Relaxed structures from a DFT study of Pt on Ge's site at the perfect screw dislocation in Ge (Fd-3m)

They can include metastable forms and reference structures, such as a clean host or a free molecule. Learned potentials proposed many of the starting structures, and made any amorphous part.

The defect in the dipole's cell (Ge575Pt), relaxed in r2SCAN:
576
Lattice="21.2816 -19.7002 2.0054 20.7081 19.7002 -2.014 0 0 16.0607" pbc="T T T"
Ge 30.175 10.246 -0.99
Ge 27.84 9.477 -0.764
Ge 13.866 6.906 -0.66
Ge 13.87 9.365 -0.727
Ge 25.528 6.193 -0.55
Ge 16.186 10.21 -0.586
Ge 23.176 10.286 -0.562
Ge 16.185 12.673 -0.558
Ge 25.488 13.59 -0.603
Ge 18.555 6.14 -0.487
Ge 20.87 6.983 -0.473
Ge 20.858 9.443 -0.521
Ge 23.167 12.748 -0.514
Ge 18.501 13.51 -0.477
Ge 18.591 3.681 -0.339
Ge 18.475 15.968 -0.346
Ge 20.782 16.822 -0.318
Ge 20.715 19.277 -0.065
Ge 16.45 0.379 -0.03
Ge 40.807 0.399 -0.007
Ge 14.192 -0.475 0.051
Ge 5.838 0.472 0.085
Ge 30.097 0.527 0.317
Ge 35.917 3.523 0.342
Ge 25.755 -3.668 0.411
Ge 14.117 -2.94 0.376
Ge 5.712 2.921 0.373
Ge 28.074 -2.823 0.558
Ge 8.046 3.671 0.629
Ge 11.837 -3.877 0.671
Pt 33.66 2.64 0.683
Ge 8.044 6.151 0.732
Ge 11.826 -6.298 0.753
Ge 30.461 -6.963 0.867
Ge 31.364 6.965 0.924
Ge 10.358 9.425 1.007
Ge 31.357 9.429 0.966
Ge 9.474 -6.99 1.091
Ge 10.359 6.956 1.089
Ge 32.776 -6.158 1.218
Ge 29.004 6.281 1.234
Ge 12.695 10.201 1.231
Ge 32.767 -3.673 1.316
Ge 29 3.862 1.338
Ge 26.679 10.289 1.295
Ge 7.065 -2.775 1.441
Ge 12.755 2.798 1.405
Ge 15.051 6.108 1.398
Ge 17.362 9.405 1.438
Ge 24.352 9.471 1.428
Ge 26.675 12.757 1.351
Ge 15.001 13.513 1.421
Ge 35.082 -2.879 1.542
Ge 22.045 6.167 1.542
Ge 17.371 6.944 1.493
Ge 24.36 7.011 1.466
Ge 19.68 10.244 1.484
Ge 19.669 12.703 1.525
Ge 21.983 13.546 1.518
Ge 4.75 -3.641 1.563
Ge 26.717 2.916 1.611
Ge 15.074 3.646 1.552
Ge 10.757 -0.568 1.675
Ge 19.768 2.856 1.704
Ge 22.075 3.707 1.683
Ge 21.95 16.003 1.658
Ge 34.961 -0.389 1.831
Ge 26.65 0.452 1.921
Ge 17.544 -0.454 2.038
Ge 24.387 -0.401 1.999
Ge 2.289 0.437 1.983
Ge 12.974 0.369 1.966
Ge 19.846 0.402 1.985
Ge 37.303 0.373 1.977
Ge 6.976 -0.34 2.115
Ge 20.026 -16.845 2.265
Ge 22.336 -15.987 2.294
Ge 22.236 -3.704 2.304
Ge 17.596 -2.912 2.28
Ge 24.545 -2.849 2.349
Ge 37.18 2.82 2.322
Ge 22.314 -13.53 2.431
Ge 19.946 -7.013 2.44
Ge 22.264 -6.165 2.45
Ge 15.289 -3.757 2.385
Ge 4.539 3.74 2.386
Ge 17.622 -12.808 2.476
Ge 24.631 -12.687 2.509
Ge 17.624 -10.331 2.531
Ge 24.63 -10.226 2.544
Ge 19.95 -9.48 2.485
Ge 15.3 -6.215 2.527
Ge 15.28 -13.678 2.584
Ge 26.954 -6.922 2.62
Ge 10.627 -2.894 2.617
Ge 32.545 3.723 2.625
Ge 12.983 -9.5 2.746
Ge 26.948 -9.381 2.685
Ge 12.987 -7.048 2.748
Ge 29.31 -3.65 2.695
Ge 29.292 -6.124 2.814
Ge 9.201 3.008 2.763
Ge 32.505 6.15 2.901
Ge 9.106 0.597 3.047
Ge 30.104 0.636 2.962
Ge 30.174 10.267 3.035
Ge 33.977 -7.043 3.225
Ge 8.3 -6.131 3.169
Ge 11.549 6.117 3.169
Ge 8.316 -3.656 3.285
Ge 31.619 -2.88 3.35
Ge 30.221 3.052 3.269
Ge 11.554 3.645 3.314
Ge 27.846 7.022 3.303
Ge 13.863 9.403 3.293
Ge 27.844 9.482 3.285
Ge 13.873 6.936 3.361
Ge 16.186 10.227 3.421
Ge 16.174 12.691 3.446
Ge 25.485 13.577 3.399
Ge 18.549 6.13 3.524
Ge 25.525 6.201 3.473
Ge 20.865 6.975 3.537
Ge 20.855 9.435 3.489
Ge 23.174 10.276 3.45
Ge 23.166 12.736 3.496
Ge 18.495 13.519 3.537
Ge 36.267 -3.715 3.554
Ge 3.545 -2.838 3.63
Ge 16.268 2.818 3.619
Ge 25.545 3.743 3.608
Ge 38.586 -2.906 3.681
Ge 23.241 2.892 3.717
Ge 18.581 3.67 3.671
Ge 18.468 15.978 3.671
Ge 20.775 16.827 3.699
Ge 38.534 -0.451 3.926
Ge 27.981 -0.331 3.881
Ge 3.38 -0.394 3.98
Ge 21.01 -0.423 4.023
Ge 16.312 0.371 3.991
Ge 23.294 0.437 3.994
Ge 33.956 0.423 3.996
Ge 40.833 0.402 3.979
Ge 20.695 19.281 3.977
Ge 13.993 -0.491 4.101
Ge 5.638 0.458 4.064
Ge 23.514 -16.81 4.272
Ge 18.815 -16.028 4.289
Ge 18.766 -3.734 4.304
Ge 21.072 -2.879 4.28
Ge 31.758 -0.556 4.296
Ge 21.14 -12.726 4.448
Ge 18.788 -6.193 4.442
Ge 25.745 -3.641 4.424
Ge 14.114 -2.94 4.39
Ge 5.71 2.921 4.388
Ge 36.033 3.639 4.426
Ge 18.817 -13.574 4.461
Ge 25.803 -13.504 4.52
Ge 21.133 -10.265 4.494
Ge 23.454 -9.421 4.535
Ge 16.475 -7.034 4.52
Ge 23.45 -6.957 4.484
Ge 28.061 -2.771 4.542
Ge 14.135 -12.796 4.64
Ge 16.473 -9.495 4.556
Ge 25.771 -6.109 4.58
Ge 11.781 -3.689 4.647
Ge 33.692 2.849 4.569
Ge 28.126 -12.688 4.694
Ge 14.16 -10.338 4.701
Ge 28.127 -10.23 4.708
Ge 7.99 3.859 4.684
Ge 11.781 -6.168 4.755
Ge 7.999 6.279 4.762
Ge 30.465 -6.984 4.89
Ge 31.332 6.999 4.941
Ge 30.456 -9.446 4.964
Ge 10.363 9.429 5.024
Ge 31.344 9.45 4.999
Ge 9.465 -6.967 5.118
Ge 10.355 6.968 5.099
Ge 32.819 -6.289 5.221
Ge 32.828 -3.868 5.293
Ge 29.03 6.163 5.273
Ge 12.692 10.213 5.277
Ge 26.658 10.318 5.31
Ge 7.076 -2.818 5.421
Ge 29.03 3.682 5.376
Ge 15.051 6.093 5.41
Ge 17.362 9.404 5.445
Ge 24.344 9.472 5.446
Ge 26.657 12.773 5.373
Ge 12.767 2.761 5.452
Ge 17.371 6.94 5.505
Ge 24.349 7.013 5.484
Ge 19.683 10.241 5.496
Ge 19.674 12.702 5.533
Ge 15.013 13.489 5.455
Ge 21.991 13.549 5.528
Ge 4.757 -3.663 5.562
Ge 35.105 -2.921 5.577
Ge 26.706 2.925 5.627
Ge 15.085 3.625 5.571
Ge 22.036 6.172 5.557
Ge 9.074 0.55 5.688
Ge 19.758 2.859 5.717
Ge 22.063 3.714 5.697
Ge 21.963 16.009 5.665
Ge 35.181 -0.455 5.893
Ge 26.83 0.475 5.903
Ge 17.54 -0.457 6.003
Ge 6.859 -0.389 5.977
Ge 24.514 -0.39 6.01
Ge 2.288 0.435 6.05
Ge 19.823 0.403 5.973
Ge 37.444 0.378 5.995
Ge 12.857 0.325 6.13
Ge 20.013 -16.846 6.262
Ge 22.329 -15.996 6.294
Ge 22.248 -3.69 6.324
Ge 17.589 -2.912 6.285
Ge 37.267 2.82 6.346
Ge 22.317 -13.537 6.443
Ge 15.285 -3.762 6.403
Ge 24.56 -2.837 6.375
Ge 4.531 3.739 6.394
Ge 17.647 -12.759 6.496
Ge 24.635 -12.694 6.523
Ge 17.647 -10.299 6.548
Ge 19.964 -9.456 6.504
Ge 19.959 -6.997 6.46
Ge 15.301 -6.22 6.533
Ge 22.275 -6.151 6.468
Ge 15.328 -13.6 6.6
Ge 24.628 -10.235 6.558
Ge 26.948 -6.952 6.627
Ge 9.202 2.874 6.629
Ge 12.974 -9.496 6.73
Ge 26.954 -9.419 6.692
Ge 12.979 -7.036 6.712
Ge 29.269 -3.66 6.675
Ge 32.495 3.651 6.733
Ge 29.271 -6.131 6.819
Ge 10.629 -3.021 6.781
Ge 31.722 -0.607 6.935
Ge 32.514 6.124 6.86
Ge 10.728 -0.612 7.064
Ge 30.164 10.272 7.057
Ge 8.278 -6.125 7.198
Ge 31.621 -3.018 7.218
Ge 11.528 6.108 7.177
Ge 33.974 -7.029 7.292
Ge 8.277 -3.656 7.335
Ge 11.513 3.635 7.298
Ge 27.827 7.039 7.273
Ge 13.87 9.363 7.301
Ge 27.833 9.488 7.273
Ge 30.191 2.891 7.4
Ge 13.867 6.904 7.37
Ge 16.189 10.203 7.438
Ge 25.488 13.591 7.429
Ge 18.556 6.142 7.543
Ge 25.519 6.198 7.485
Ge 20.858 9.443 7.509
Ge 23.177 10.286 7.47
Ge 16.19 12.661 7.462
Ge 23.167 12.748 7.517
Ge 18.504 13.504 7.55
Ge 36.278 -3.753 7.576
Ge 3.568 -2.842 7.634
Ge 16.288 2.827 7.648
Ge 25.534 3.741 7.629
Ge 20.872 6.983 7.558
Ge 38.584 -2.911 7.707
Ge 23.23 2.893 7.726
Ge 18.594 3.684 7.694
Ge 18.483 15.962 7.679
Ge 20.787 16.819 7.708
Ge 33.855 0.33 7.854
Ge 38.536 -0.458 7.987
Ge 3.523 -0.393 8
Ge 20.983 -0.422 8.014
Ge 27.853 -0.386 8.033
Ge 16.452 0.38 8
Ge 23.283 0.435 7.962
Ge 40.816 0.402 8.022
Ge 20.727 19.274 7.96
Ge 14.194 -0.474 8.082
Ge 5.841 0.469 8.112
Ge 23.502 -16.807 8.29
Ge 18.863 -16.023 8.319
Ge 18.757 -3.727 8.316
Ge 21.063 -2.876 8.292
Ge 30.069 0.557 8.313
Ge 25.752 -3.664 8.441
Ge 14.118 -2.938 8.406
Ge 5.71 2.919 8.399
Ge 36.072 3.622 8.42
Ge 18.835 -13.566 8.471
Ge 25.805 -13.504 8.543
Ge 21.148 -12.722 8.461
Ge 21.141 -10.264 8.508
Ge 23.457 -9.421 8.55
Ge 16.466 -7.032 8.538
Ge 23.451 -6.962 8.5
Ge 18.781 -6.187 8.456
Ge 16.47 -9.491 8.572
Ge 25.77 -6.126 8.593
Ge 28.069 -2.816 8.585
Ge 33.759 2.757 8.558
Ge 14.142 -12.776 8.652
Ge 14.144 -10.308 8.714
Ge 11.839 -3.875 8.702
Ge 8.044 3.67 8.656
Ge 28.119 -12.667 8.76
Ge 28.122 -10.213 8.754
Ge 11.826 -6.295 8.785
Ge 8.043 6.149 8.761
Ge 30.46 -6.971 8.897
Ge 31.35 6.973 8.938
Ge 30.46 -9.439 8.978
Ge 10.357 9.419 9.038
Ge 31.358 9.434 9.003
Ge 9.469 -6.973 9.133
Ge 10.358 6.952 9.12
Ge 32.775 -6.169 9.249
Ge 32.776 -3.691 9.347
Ge 28.987 3.865 9.347
Ge 28.995 6.283 9.263
Ge 12.694 10.193 9.262
Ge 26.677 10.292 9.332
Ge 12.755 2.798 9.437
Ge 15.051 6.108 9.428
Ge 26.673 12.76 9.387
Ge 7.066 -2.778 9.474
Ge 17.371 6.945 9.524
Ge 24.359 7.012 9.503
Ge 17.361 9.405 9.469
Ge 24.35 9.473 9.464
Ge 19.679 10.243 9.515
Ge 15.017 13.47 9.456
Ge 21.982 13.545 9.549
Ge 4.75 -3.641 9.593
Ge 35.111 -2.942 9.591
Ge 26.712 2.921 9.636
Ge 15.074 3.646 9.583
Ge 22.045 6.169 9.577
Ge 19.669 12.701 9.556
Ge 10.757 -0.567 9.707
Ge 19.77 2.859 9.741
Ge 22.08 3.709 9.724
Ge 21.95 16.003 9.69
Ge 34.993 -0.495 9.871
Ge 26.637 0.456 9.949
Ge 24.379 -0.398 10.03
Ge 2.297 0.437 10.011
Ge 12.974 0.37 9.997
Ge 19.847 0.404 10.018
Ge 37.311 0.368 9.997
Ge 17.545 -0.453 10.07
Ge 6.975 -0.341 10.146
Ge 20.038 -16.843 10.292
Ge 22.342 -15.986 10.32
Ge 22.237 -3.7 10.335
Ge 17.597 -2.911 10.311
Ge 15.29 -3.756 10.416
Ge 24.543 -2.845 10.379
Ge 37.263 2.816 10.367
Ge 4.542 3.739 10.415
Ge 22.317 -13.528 10.461
Ge 17.652 -12.768 10.506
Ge 24.632 -12.687 10.539
Ge 19.963 -9.463 10.515
Ge 19.954 -7.003 10.471
Ge 22.269 -6.157 10.48
Ge 15.332 -13.61 10.602
Ge 17.646 -10.307 10.56
Ge 24.631 -10.226 10.574
Ge 26.954 -6.923 10.649
Ge 15.301 -6.214 10.557
Ge 10.626 -2.894 10.649
Ge 26.948 -9.381 10.715
Ge 29.311 -3.654 10.718
Ge 32.554 3.632 10.701
Ge 12.984 -9.499 10.775
Ge 12.989 -7.048 10.778
Ge 29.292 -6.128 10.841
Ge 9.198 3.007 10.792
Ge 32.549 6.101 10.857
Ge 30.102 0.593 10.951
Ge 9.104 0.597 11.078
Ge 30.183 10.249 11.076
Ge 8.299 -6.129 11.212
Ge 11.547 6.115 11.2
Ge 33.98 -7.054 11.256
Ge 8.315 -3.654 11.323
Ge 30.209 2.999 11.257
Ge 11.552 3.643 11.345
Ge 27.852 7.018 11.338
Ge 13.862 9.4 11.325
Ge 27.847 9.478 11.319
Ge 31.623 -2.892 11.374
Ge 13.872 6.933 11.393
Ge 25.482 13.579 11.432
Ge 25.531 6.2 11.509
Ge 20.854 9.435 11.522
Ge 16.188 10.217 11.461
Ge 23.171 10.278 11.484
Ge 16.179 12.678 11.488
Ge 23.164 12.738 11.53
Ge 36.295 -3.779 11.581
Ge 25.57 3.743 11.649
Ge 18.547 6.132 11.558
Ge 20.863 6.976 11.57
Ge 18.496 13.515 11.57
Ge 38.597 -2.92 11.707
Ge 3.545 -2.838 11.662
Ge 16.267 2.817 11.651
Ge 18.58 3.671 11.705
Ge 18.47 15.974 11.705
Ge 20.776 16.825 11.732
Ge 23.257 2.892 11.757
Ge 38.554 -0.463 11.941
Ge 27.976 -0.342 11.897
Ge 3.38 -0.394 12.012
Ge 16.312 0.37 12.022
Ge 23.296 0.436 12.029
Ge 33.985 0.357 12.001
Ge 40.849 0.396 12.003
Ge 20.695 19.279 12.011
Ge 13.992 -0.491 12.132
Ge 21.011 -0.421 12.057
Ge 5.638 0.458 12.096
Ge 23.52 -16.811 12.299
Ge 18.864 -16.031 12.336
Ge 18.766 -3.732 12.335
Ge 21.073 -2.877 12.312
Ge 31.762 -0.568 12.307
Ge 14.114 -2.941 12.421
Ge 5.71 2.921 12.42
Ge 36.084 3.628 12.442
Ge 18.831 -13.571 12.49
Ge 25.803 -13.504 12.55
Ge 21.146 -12.723 12.48
Ge 21.139 -10.262 12.525
Ge 23.453 -6.955 12.514
Ge 18.79 -6.191 12.472
Ge 25.745 -3.642 12.452
Ge 16.478 -9.493 12.585
Ge 23.458 -9.418 12.566
Ge 16.475 -7.032 12.551
Ge 25.773 -6.109 12.61
Ge 28.062 -2.777 12.565
Ge 33.772 2.779 12.598
Ge 14.167 -12.793 12.664
Ge 28.125 -12.688 12.725
Ge 14.164 -10.337 12.731
Ge 28.126 -10.231 12.738
Ge 11.78 -3.691 12.679
Ge 7.989 3.859 12.715
Ge 11.782 -6.171 12.786
Ge 7.999 6.279 12.793
Ge 30.464 -6.987 12.918
Ge 30.455 -9.448 12.993
Ge 31.38 6.905 12.958
Ge 31.368 9.389 13.021
Ge 10.354 6.968 13.13
Ge 10.362 9.43 13.055
Ge 9.47 -6.977 13.157
Ge 32.818 -6.299 13.249
Ge 32.829 -3.879 13.321
Ge 29.052 6.144 13.297
Ge 12.691 10.213 13.308
Ge 26.66 10.314 13.341
Ge 29.106 3.667 13.412
Ge 15.049 6.092 13.442
Ge 26.658 12.77 13.403
Ge 7.074 -2.815 13.455
Ge 12.765 2.76 13.483
Ge 17.369 6.938 13.54
Ge 24.351 7.011 13.516
Ge 17.361 9.402 13.484
Ge 24.345 9.471 13.477
Ge 19.681 10.242 13.529
Ge 15.01 13.489 13.494
Ge 4.755 -3.661 13.596
Ge 35.125 -2.984 13.585
Ge 15.081 3.624 13.602
Ge 22.037 6.171 13.588
Ge 19.672 12.703 13.567
Ge 21.989 13.55 13.561
Ge 9.073 0.55 13.72
Ge 19.76 2.857 13.749
Ge 26.754 2.913 13.669
Ge 22.068 3.713 13.729
Ge 21.96 16.01 13.7
Ge 35.219 -0.54 13.883
Ge 26.851 0.463 13.937
Ge 17.539 -0.458 14.035
Ge 6.857 -0.387 14.011
Ge 24.524 -0.39 14.041
Ge 19.823 0.401 14.005
Ge 37.456 0.363 14
Ge 2.288 0.434 14.082
Ge 12.856 0.324 14.16
Ge 20.045 -16.852 14.302
Ge 22.35 -15.996 14.332
Ge 17.588 -2.914 14.316
Ge 15.283 -3.765 14.435
Ge 22.251 -3.689 14.355
Ge 24.564 -2.838 14.406
Ge 37.265 2.8 14.386
Ge 4.537 3.74 14.43
Ge 22.321 -13.537 14.475
Ge 17.653 -12.762 14.524
Ge 19.965 -9.457 14.533
Ge 19.96 -6.997 14.49
Ge 22.276 -6.15 14.498
Ge 15.337 -13.609 14.633
Ge 24.638 -12.692 14.555
Ge 17.648 -10.301 14.578
Ge 24.631 -10.232 14.589
Ge 15.3 -6.224 14.564
Ge 26.959 -9.414 14.723
Ge 12.978 -7.042 14.743
Ge 26.953 -6.945 14.657
Ge 29.28 -3.644 14.7
Ge 9.201 2.874 14.661
Ge 12.979 -9.505 14.759
Ge 29.28 -6.121 14.848
Ge 10.628 -3.022 14.811
Ge 32.621 3.538 14.812
Ge 31.766 -0.575 14.947
Ge 32.555 6.059 14.923
Ge 10.727 -0.612 15.094
Ge 8.279 -6.128 15.227
Ge 31.64 -2.995 15.242
Ge 11.528 6.109 15.208
Ge 33.972 -7.028 15.323
Ge 11.512 3.636 15.329
Ge 27.841 7.026 15.3
Ge 8.277 -3.657 15.366
Ge 30.234 2.85 15.489
Ge 36.274 -3.748 15.617
Ge 38.582 -2.909 15.739
Ge 3.566 -2.841 15.667
Ge 16.285 2.826 15.676
Ge 25.554 3.736 15.656
Ge 33.945 0.423 15.75
Ge 23.242 2.889 15.753
Ge 38.523 -0.456 16.016
Ge 3.52 -0.392 16.035
Ge 20.987 -0.423 16.044
Ge 23.291 0.432 15.993
Ge 27.874 -0.395 16.068
Ge 23.509 -16.808 16.329
Ge 18.865 -16.034 16.348
Ge 18.757 -3.729 16.347
Ge 21.064 -2.878 16.322
Ge 18.826 -13.578 16.503
Ge 21.144 -12.728 16.493
Ge 21.135 -10.269 16.538
Ge 23.449 -6.965 16.53
Ge 18.78 -6.19 16.486
Ge 25.807 -13.502 16.575
Ge 16.47 -9.496 16.602
Ge 23.455 -9.425 16.581
Ge 16.465 -7.035 16.569
Ge 25.77 -6.129 16.624
Ge 14.155 -12.783 16.688
Ge 14.143 -10.31 16.748
Ge 28.121 -12.664 16.792
Ge 28.124 -10.209 16.785
Ge 30.461 -9.433 17.009
